Relaxed structures from a DFT study of Si on Ga's site at the threading screw (c-type) dislocation in GaN (P63mc)

They can include metastable forms and reference structures, such as a clean host or a free molecule. Learned potentials proposed many of the starting structures, and made any amorphous part.

The defect in the dipole's cell (Ga335N336Si, charge -1), relaxed in r2SCAN:
672
Lattice="17.5781 -19.2567 2.5678 20.6375 19.2567 -2.5087 0 0 10.3674" pbc="T T T"
N 16.969 10.524 -1.35
N 15.38 13.286 -1.417
N 23.319 10.555 -1.299
N 24.895 13.329 -1.289
N 20.147 10.539 -1.247
N 18.557 13.292 -1.204
N 21.725 13.318 -1.166
N 20.116 16.079 -0.963
N 23.289 16.093 -0.995
Ga 13.752 8.691 -0.927
Ga 26.529 8.723 -0.871
Ga 15.347 11.444 -0.818
Ga 15.348 5.944 -0.663
Ga 24.947 5.968 -0.659
Ga 16.946 8.695 -0.691
Ga 23.34 8.718 -0.659
Ga 24.927 11.475 -0.726
Ga 20.144 8.707 -0.598
Ga 18.543 11.445 -0.628
Ga 21.735 11.464 -0.599
Ga 16.942 14.187 -0.595
Ga 18.55 5.957 -0.509
Ga 21.748 5.969 -0.505
Ga 20.127 14.209 -0.473
Ga 23.319 14.222 -0.512
N 4.24 3.238 -0.251
Ga 16.961 3.211 -0.327
Ga 20.158 3.221 -0.275
Ga 23.351 3.233 -0.335
Ga 18.508 16.958 -0.27
Ga 21.696 16.966 -0.235
Ga 12.197 0.463 0.021
Ga 15.389 0.468 -0.007
Ga 18.577 0.471 0.006
Ga 21.754 0.481 0.015
Ga 24.913 0.506 -0.009
N 32.811 3.341 0.019
N 7.489 3.227 0.058
N 9.258 0.39 0.234
Ga 2.618 2.288 0.23
Ga 23.388 -2.265 0.377
Ga 5.819 2.285 0.353
Ga 34.388 2.295 0.385
Ga 13.826 -2.279 0.486
N 9.049 5.944 0.498
N 31.221 6.013 0.517
Ga 26.567 -2.247 0.601
N 29.546 3.307 0.734
N 10.618 8.695 0.687
Ga 24.98 -5.024 0.772
N 8.945 -3.139 0.781
N 10.736 3.21 0.805
N 29.649 8.756 0.759
N 7.428 -5.92 0.927
Ga 12.243 -5.017 0.916
Ga 10.632 -2.24 0.942
Ga 9.046 2.383 0.871
Ga 31.268 2.4 0.892
Ga 7.389 5.028 0.871
Ga 32.882 5.086 0.883
N 12.221 5.937 0.966
N 28.038 6.01 0.956
N 13.793 8.687 1.029
Ga 26.566 -7.793 1.069
N 31.372 -3.186 1.099
Ga 8.984 7.773 1.144
N 26.474 8.751 1.083
N 15.393 11.427 1.136
Ga 10.649 -7.763 1.155
Ga 28.151 -5.01 1.165
N 24.895 11.504 1.229
N 5.81 -3.161 1.317
N 15.374 5.913 1.294
N 24.908 5.953 1.296
N 16.967 8.677 1.264
N 23.316 8.718 1.295
N 18.559 11.448 1.325
Ga 29.739 -7.8 1.429
Ga 9.061 -4.979 1.37
N 13.802 3.134 1.436
N 26.508 3.171 1.367
Ga 10.581 5.02 1.387
Ga 29.689 5.09 1.381
N 18.557 5.926 1.445
N 21.737 5.941 1.449
N 20.143 8.697 1.355
N 21.728 11.475 1.355
N 16.985 14.2 1.358
N 23.307 14.255 1.443
Ga 7.477 -7.767 1.51
N 34.536 -3.208 1.485
Ga 29.747 -2.213 1.514
Ga 12.163 7.78 1.528
N 20.141 14.23 1.481
Ga 31.327 -5.044 1.648
N 16.977 3.162 1.63
N 23.344 3.179 1.622
Ga 28.103 7.83 1.572
Ga 13.757 10.528 1.631
N 7.158 -0.368 1.665
N 28.253 0.355 1.662
N 20.161 3.175 1.681
Ga 26.517 10.578 1.728
N 18.556 16.99 1.684
N 21.714 17.002 1.719
Ga 5.873 -5.028 1.789
N 1.012 -0.407 1.845
N 4.156 -0.388 1.804
N 32.885 -0.445 1.805
Ga 26.541 5.054 1.841
Ga 15.349 7.776 1.832
Ga 15.372 13.246 1.817
Ga 7.392 -2.25 1.891
N 36.054 -0.408 1.892
N 15.417 0.395 1.949
Ga 28.17 2.306 1.863
Ga 13.753 5.024 1.864
Ga 24.935 7.808 1.862
Ga 16.953 10.518 1.881
Ga 23.335 10.557 1.931
Ga 24.925 13.323 1.939
N 29.513 -0.322 2.036
N 12.251 0.29 1.976
N 18.594 0.418 1.962
N 21.782 0.423 1.972
N 24.983 0.412 1.953
Ga 18.549 7.784 1.994
Ga 21.745 7.798 2.005
Ga 20.145 10.537 1.983
Ga 18.549 13.273 2.025
Ga 32.918 -2.323 2.11
Ga 12.23 2.219 2.053
Ga 16.954 5.038 2.095
Ga 23.348 5.055 2.093
Ga 21.734 13.299 2.063
Ga 4.242 -2.278 2.186
N 2.609 2.353 2.186
Ga 20.153 5.047 2.165
Ga 23.318 16.059 2.232
N 15.376 -16.028 2.317
N 18.597 -16.024 2.251
N 17.02 -2.333 2.281
N 20.212 -2.325 2.261
N 23.415 -2.325 2.335
Ga 8.801 0.344 2.31
Ga 15.385 2.288 2.317
Ga 24.962 2.315 2.29
N 5.798 2.38 2.302
N 34.393 2.364 2.349
Ga 20.127 16.04 2.264
N 13.839 -2.356 2.437
Ga 31.326 0.665 2.433
Ga 18.572 2.299 2.397
Ga 21.765 2.307 2.398
N 16.999 -13.285 2.509
N 20.208 -13.286 2.512
N 18.618 -5.066 2.486
N 21.814 -5.064 2.53
N 18.609 -10.545 2.61
N 17.017 -7.801 2.635
N 20.214 -7.806 2.617
N 15.422 -5.072 2.59
N 26.649 -2.343 2.577
Ga 34.445 0.444 2.636
Ga 2.588 0.462 2.584
Ga 5.708 0.474 2.584
N 23.421 -13.294 2.69
N 13.808 -13.24 2.67
N 15.414 -10.529 2.693
N 21.814 -10.548 2.683
N 23.413 -7.805 2.75
N 25.01 -5.056 2.727
Ga 17.011 -0.45 2.701
Ga 20.191 -0.444 2.703
Ga 23.383 -0.432 2.726
Ga 26.595 -0.423 2.727
Ga 37.635 0.454 2.653
Ga 16.99 -16.973 2.8
N 13.816 -7.801 2.806
Ga 13.847 -0.455 2.754
N 8.961 2.271 2.827
N 7.418 5.057 2.824
N 32.854 5.141 2.84
N 25.014 -10.558 2.911
N 12.202 -10.512 2.929
N 12.233 -5.081 2.868
N 10.679 -2.416 2.902
N 26.601 -7.809 3.024
Ga 18.62 -3.197 2.979
Ga 21.807 -3.19 3.01
N 31.122 2.628 2.957
Ga 4.191 3.21 2.975
Ga 15.405 -14.222 3.134
Ga 18.598 -14.223 3.061
Ga 21.786 -14.223 3.146
N 10.608 -7.756 3.112
N 28.201 -5.073 3.123
Ga 15.447 -3.204 3.071
Ga 10.715 -0.53 3.108
N 9.029 7.761 3.102
Ga 17.013 -11.468 3.244
Ga 20.198 -11.468 3.241
Ga 17.031 -5.953 3.208
Ga 20.211 -5.951 3.181
Ga 25.006 -3.169 3.174
Ga 18.614 -8.711 3.259
Ga 21.796 -8.709 3.32
Ga 23.392 -5.945 3.303
N 9.008 -4.982 3.331
Ga 7.371 3.177 3.27
Ga 32.85 3.266 3.306
N 10.626 4.968 3.349
N 29.584 5.13 3.336
Ga 23.381 -11.472 3.4
Ga 13.836 -11.439 3.404
Ga 15.435 -8.705 3.351
N 29.785 -7.811 3.386
Ga 13.855 -5.964 3.392
Ga 12.303 -3.233 3.37
Ga 24.973 -8.718 3.53
N 7.429 -7.741 3.467
N 29.937 -2.491 3.463
N 12.204 7.745 3.486
N 28.051 7.839 3.53
Ga 12.24 -8.688 3.585
Ga 26.558 -5.958 3.587
N 31.42 -5.104 3.601
N 13.791 10.518 3.587
Ga 10.648 -11.436 3.711
Ga 10.654 -5.923 3.736
N 5.841 -4.974 3.747
Ga 28.199 -3.234 3.671
Ga 8.976 5.92 3.722
Ga 31.276 5.972 3.736
N 26.481 10.583 3.684
N 27.967 2.257 3.824
N 13.797 4.983 3.821
N 26.462 5.046 3.801
N 15.379 7.757 3.787
N 24.896 7.804 3.818
N 16.968 10.525 3.834
N 15.38 13.288 3.77
Ga 9.06 -8.678 3.919
Ga 28.15 -8.721 3.856
N 7.426 -2.167 3.85
N 18.557 7.773 3.947
Ga 10.572 8.692 3.914
N 20.145 10.541 3.936
N 23.315 10.561 3.885
N 24.893 13.336 3.895
Ga 29.752 -5.975 4.007
Ga 9.077 -3.159 3.986
N 12.242 2.178 3.997
Ga 10.562 3.135 3.997
Ga 29.608 3.298 3.964
N 16.97 5.009 4.049
N 23.309 5.036 4.047
N 21.73 7.789 3.958
Ga 29.698 8.738 3.986
N 18.556 13.295 3.978
N 21.724 13.319 4.018
N 33.007 -2.305 4.057
N 4.252 -2.23 4.142
Ga 29.786 -0.663 4.051
N 20.144 5.023 4.118
Ga 7.475 -5.921 4.155
N 24.879 2.28 4.244
Ga 12.154 5.926 4.193
Ga 28.087 6.017 4.203
N 20.119 16.077 4.221
N 23.29 16.095 4.189
N 15.386 2.247 4.27
Ga 13.751 8.692 4.257
Ga 26.513 8.748 4.316
Ga 31.404 -3.315 4.359
N 18.563 2.264 4.352
N 21.733 2.273 4.352
Ga 15.347 11.445 4.368
Ga 5.891 -3.172 4.542
N 31.351 0.407 4.527
N 2.642 0.502 4.537
N 5.845 0.536 4.517
Ga 15.347 5.945 4.521
Ga 24.926 5.984 4.525
Ga 16.944 8.696 4.494
Ga 23.332 8.725 4.525
Ga 24.921 11.484 4.459
N 34.519 0.492 4.589
N 37.676 0.493 4.608
Ga 26.517 3.245 4.592
Ga 20.14 8.709 4.585
Ga 18.541 11.448 4.555
Ga 21.732 11.467 4.586
Ga 16.942 14.191 4.588
Ga 34.538 -3.249 4.712
N 13.778 -0.504 4.711
N 16.981 -0.487 4.656
N 20.163 -0.482 4.657
N 23.32 -0.481 4.679
N 26.413 -0.485 4.691
Ga 13.745 3.198 4.658
Ga 18.546 5.959 4.674
Ga 21.739 5.973 4.678
Ga 20.127 14.208 4.712
Ga 23.317 14.225 4.673
N 16.988 -16.913 4.757
Ga 23.333 3.239 4.849
N 18.602 -3.223 4.934
Ga 7.501 -0.402 4.904
Ga 28.037 0.498 4.907
N 4.246 3.239 4.932
Ga 16.958 3.211 4.857
Ga 20.151 3.222 4.909
Ga 18.515 16.951 4.92
Ga 21.698 16.966 4.95
N 18.599 -14.173 5.016
N 15.395 -3.225 5.027
N 21.804 -3.224 4.966
Ga 32.915 -0.515 4.973
Ga 4.251 -0.448 5.037
N 15.398 -14.172 5.09
N 21.796 -14.168 5.1
N 20.212 -5.963 5.135
N 25.01 -3.225 5.134
Ga 1.05 -0.46 5.073
Ga 36.081 -0.475 5.119
N 10.463 -0.401 5.089
N 17.006 -11.437 5.198
N 20.207 -11.439 5.194
N 18.61 -8.7 5.213
N 17.008 -5.958 5.162
Ga 12.197 0.463 5.205
Ga 15.387 0.469 5.177
Ga 18.573 0.471 5.19
Ga 21.747 0.482 5.198
Ga 24.894 0.512 5.169
N 7.491 3.227 5.242
N 15.409 -8.688 5.305
N 21.813 -8.707 5.274
N 13.798 -5.95 5.348
N 23.417 -5.969 5.26
N 12.167 -3.197 5.333
N 32.864 3.243 5.257
N 23.407 -11.454 5.354
N 13.811 -11.41 5.359
N 9.26 0.391 5.418
Ga 2.626 2.288 5.413
Ga 15.384 -16.061 5.528
Ga 18.584 -16.051 5.477
N 12.2 -8.681 5.542
N 25.011 -8.727 5.486
N 26.61 -5.975 5.546
Ga 17.01 -2.28 5.51
Ga 20.198 -2.277 5.488
Ga 5.822 2.285 5.537
N 28.221 -3.204 5.631
Ga 23.382 -2.265 5.558
Ga 34.478 2.255 5.574
Ga 17.004 -13.302 5.737
Ga 20.187 -13.298 5.74
N 10.605 -11.429 5.668
N 10.59 -5.921 5.696
Ga 18.614 -5.03 5.716
Ga 13.826 -2.278 5.67
N 9.05 5.943 5.682
N 31.232 5.972 5.695
Ga 18.606 -10.544 5.84
N 28.196 -8.737 5.814
Ga 20.205 -7.787 5.846
Ga 15.429 -5.031 5.82
Ga 21.799 -5.03 5.758
Ga 26.553 -2.239 5.771
Ga 31.277 2.24 5.762
Ga 13.839 -13.27 5.902
Ga 23.371 -13.307 5.916
Ga 15.429 -10.531 5.926
Ga 21.79 -10.546 5.912
N 9.018 -8.678 5.875
Ga 17.022 -7.783 5.867
N 29.581 3.202 5.915
N 10.618 8.693 5.87
N 29.657 8.739 5.943
Ga 13.835 -7.78 6.037
Ga 23.389 -7.791 5.978
N 29.789 -5.967 5.965
Ga 24.977 -5.023 5.954
N 8.945 -3.137 5.965
N 10.737 3.21 5.989
Ga 24.975 -10.562 6.138
N 7.427 -5.913 6.111
Ga 12.244 -5.014 6.1
Ga 10.633 -2.238 6.126
Ga 9.047 2.384 6.055
Ga 7.389 5.028 6.054
Ga 32.883 5.037 6.067
Ga 12.239 -10.527 6.158
N 12.221 5.937 6.15
N 28.07 5.968 6.158
N 13.793 8.687 6.213
Ga 10.65 -7.758 6.339
Ga 26.563 -7.797 6.251
Ga 28.139 -5.029 6.343
N 31.375 -3.181 6.298
Ga 8.983 7.772 6.327
N 26.487 8.736 6.272
N 15.387 11.432 6.321
N 16.966 8.679 6.448
N 24.899 11.499 6.414
N 5.81 -3.158 6.501
N 15.374 5.914 6.478
N 24.913 5.948 6.482
N 20.145 8.695 6.539
N 23.32 8.716 6.48
N 18.561 11.444 6.508
N 21.729 11.475 6.539
N 16.989 14.184 6.538
Ga 29.739 -7.799 6.612
Ga 9.061 -4.976 6.554
Ga 29.696 -2.274 6.609
N 13.802 3.133 6.62
N 26.514 3.157 6.556
Ga 10.581 5.02 6.571
Ga 29.722 5.015 6.555
N 18.557 5.927 6.629
N 21.738 5.94 6.633
N 23.307 14.254 6.627
Ga 7.475 -7.76 6.694
N 34.54 -3.201 6.663
Ga 12.163 7.78 6.712
N 20.139 14.232 6.666
Ga 31.327 -5.046 6.84
N 7.16 -0.367 6.849
N 16.976 3.162 6.814
N 23.342 3.178 6.807
Ga 28.118 7.806 6.758
Ga 13.755 10.528 6.816
N 32.958 -0.417 6.93
N 28.195 0.336 6.89
N 20.16 3.175 6.865
Ga 26.523 10.569 6.913
N 18.544 16.992 6.873
N 21.709 17.004 6.904
Ga 5.872 -5.025 6.973
N 1.022 -0.409 7.029
N 4.16 -0.388 6.988
Ga 13.753 5.024 7.048
Ga 26.544 5.042 7.027
Ga 15.349 7.777 7.016
Ga 24.938 7.804 7.047
Ga 15.363 13.256 6.998
Ga 7.393 -2.249 7.076
N 36.078 -0.418 7.082
N 15.415 0.395 7.133
N 18.592 0.418 7.146
N 24.969 0.408 7.134
Ga 28.168 2.29 7.071
Ga 16.951 10.522 7.064
Ga 23.337 10.556 7.115
Ga 24.926 13.321 7.123
N 29.469 -0.353 7.234
N 12.251 0.29 7.16
N 21.776 0.423 7.156
Ga 12.23 2.219 7.237
Ga 18.549 7.785 7.178
Ga 21.746 7.797 7.19
Ga 20.146 10.535 7.168
Ga 18.551 13.266 7.209
Ga 21.733 13.3 7.247
Ga 32.929 -2.311 7.287
Ga 16.955 5.038 7.279
Ga 20.153 5.047 7.349
Ga 23.35 5.054 7.279
N 18.611 -16.021 7.432
Ga 4.242 -2.277 7.37
N 20.208 -2.325 7.444
N 2.616 2.353 7.37
Ga 20.12 16.044 7.45
Ga 23.314 16.06 7.416
N 15.406 -16.022 7.487
N 17.018 -2.334 7.464
N 23.404 -2.326 7.518
Ga 8.803 0.345 7.494
Ga 15.384 2.288 7.5
Ga 24.958 2.31 7.475
N 34.461 2.338 7.535
N 5.801 2.381 7.487
N 13.838 -2.357 7.621
Ga 18.571 2.299 7.582
Ga 21.763 2.307 7.583
N 17.002 -13.284 7.692
N 20.21 -13.285 7.695
N 18.615 -5.067 7.67
N 21.81 -5.065 7.713
Ga 31.449 0.466 7.725
N 18.609 -10.546 7.793
N 17.014 -7.805 7.82
N 20.213 -7.807 7.8
N 15.421 -5.074 7.774
N 26.621 -2.357 7.75
Ga 34.487 0.436 7.842
Ga 2.592 0.463 7.77
Ga 5.71 0.475 7.769
Ga 37.648 0.453 7.839
N 13.802 -13.269 7.857
N 23.422 -13.294 7.873
N 15.409 -10.539 7.879
N 21.813 -10.549 7.866
N 23.41 -7.808 7.933
N 25.002 -5.063 7.91
Ga 13.847 -0.456 7.939
Ga 17.009 -0.451 7.885
Ga 20.188 -0.444 7.887
Ga 23.373 -0.434 7.912
Ga 26.555 -0.441 7.926
N 31.276 2.333 7.85
Ga 17.012 -16.973 7.979
N 13.814 -7.806 7.99
N 8.963 2.272 8.012
N 7.419 5.058 8.008
N 32.85 5.093 8.01
N 25.012 -10.561 8.094
N 12.201 -10.526 8.114
N 12.233 -5.084 8.052
N 10.679 -2.418 8.086
Ga 18.602 -14.222 8.245
N 26.595 -7.819 8.207
Ga 18.617 -3.198 8.163
Ga 21.8 -3.192 8.195
Ga 4.195 3.211 8.159
Ga 15.415 -14.227 8.319
Ga 21.788 -14.223 8.33
N 10.61 -7.762 8.296
N 28.183 -5.098 8.3
Ga 15.445 -3.206 8.255
Ga 10.715 -0.532 8.293
N 9.03 7.76 8.285
Ga 17.014 -11.47 8.428
Ga 20.198 -11.468 8.425
Ga 18.613 -8.712 8.443
Ga 17.029 -5.956 8.392
Ga 20.208 -5.952 8.365
Ga 24.985 -3.178 8.358
Ga 32.871 3.202 8.428
Ga 15.432 -8.712 8.535
Ga 21.794 -8.711 8.504
Ga 23.386 -5.95 8.487
N 9.009 -4.985 8.515
Ga 7.372 3.177 8.454
N 10.627 4.968 8.532
N 29.659 4.998 8.512
Ga 13.831 -11.458 8.588
Ga 23.38 -11.474 8.583
N 29.783 -7.813 8.569
Ga 13.854 -5.968 8.576
Ga 12.302 -3.235 8.554
N 29.835 -2.514 8.598
Ga 24.969 -8.723 8.714
N 7.433 -7.748 8.652
N 12.205 7.745 8.67
N 28.076 7.789 8.712
Ga 12.239 -8.698 8.769
Ga 26.544 -5.975 8.775
N 31.398 -5.088 8.789
N 13.791 10.517 8.772
Ga 10.651 -11.465 8.891
Ga 10.654 -5.927 8.92
N 5.843 -4.976 8.931
Ga 28.119 -3.277 8.859
Ga 8.977 5.92 8.906
Ga 31.295 5.947 8.926
N 26.49 10.564 8.867
Ga 28.148 -8.724 9.04
N 7.425 -2.168 9.034
Si 29.722 -0.827 8.991
N 28.031 2.198 9.028
N 13.799 4.982 9.005
N 26.486 5.013 8.981
N 15.38 7.756 8.971
N 24.907 7.79 9.001
Ga 9.063 -8.69 9.102
N 18.559 7.772 9.131
N 21.735 7.785 9.142
Ga 10.572 8.691 9.098
Ga 29.743 -5.979 9.195
Ga 9.076 -3.161 9.17
N 33.022 -2.349 9.223
N 12.243 2.177 9.181
Ga 10.563 3.135 9.181
Ga 29.711 3.154 9.157
N 16.973 5.008 9.233
N 23.321 5.03 9.232
Ga 29.705 8.723 9.171
Ga 7.476 -5.926 9.338
N 4.25 -2.23 9.326
N 20.15 5.022 9.302
N 24.904 2.271 9.426
Ga 12.155 5.926 9.377
Ga 28.129 5.953 9.375
Ga 31.38 -3.286 9.53
N 31.189 -0.19 9.454
N 15.388 2.247 9.454
N 18.568 2.264 9.536
N 21.744 2.272 9.537
Ga 5.89 -3.172 9.726
N 2.63 0.501 9.723
N 5.84 0.535 9.701
N 16.983 -0.487 9.84
N 20.168 -0.481 9.841
N 34.417 0.485 9.797
N 37.643 0.492 9.793
Ga 13.746 3.197 9.842
Ga 26.559 3.216 9.779
N 17.006 -16.915 9.938
Ga 34.538 -3.27 9.896
N 13.778 -0.504 9.895
N 23.332 -0.481 9.865
N 26.43 -0.498 9.884
N 18.603 -3.223 10.118
Ga 7.498 -0.402 10.088
Ga 28.109 0.413 10.068
N 18.602 -14.173 10.2
N 15.395 -3.226 10.211
N 21.807 -3.224 10.151
Ga 32.835 -0.563 10.219
Ga 4.243 -0.447 10.221
N 15.405 -14.177 10.276
N 21.798 -14.167 10.284
N 17.008 -5.96 10.346
N 20.213 -5.963 10.32
N 25.016 -3.227 10.32
Ga 1.031 -0.457 10.257
Ga 36.033 -0.465 10.305
N 10.461 -0.402 10.273
N 17.006 -11.438 10.382
N 20.207 -11.438 10.378
N 18.61 -8.701 10.397
N 23.418 -5.969 10.444
N 23.408 -11.453 10.538
N 13.807 -11.429 10.541
N 15.407 -8.694 10.488
N 21.814 -8.707 10.458
N 13.797 -5.953 10.532
N 12.168 -3.198 10.517
Ga 15.411 -16.061 10.726
Ga 18.593 -16.051 10.662
N 12.2 -8.69 10.725
N 25.013 -8.725 10.671
N 26.616 -5.97 10.734
Ga 17.011 -2.28 10.693
Ga 20.2 -2.277 10.672
N 10.608 -11.455 10.848
N 28.244 -3.19 10.82
Ga 17.007 -13.301 10.922
Ga 20.189 -13.297 10.924
N 10.59 -5.925 10.88
Ga 18.614 -5.031 10.9
Ga 21.8 -5.029 10.943
Ga 18.605 -10.543 11.024
N 28.196 -8.738 10.997
Ga 17.021 -7.785 11.05
Ga 20.205 -7.787 11.03
Ga 15.428 -5.032 11.004
Ga 13.831 -13.293 11.084
Ga 23.372 -13.306 11.1
Ga 15.425 -10.539 11.108
Ga 21.79 -10.545 11.096
N 9.02 -8.692 11.058
Ga 13.834 -7.784 11.22
Ga 23.389 -7.79 11.162
N 29.788 -5.971 11.151
Ga 24.976 -10.56 11.323
Ga 12.238 -10.537 11.34
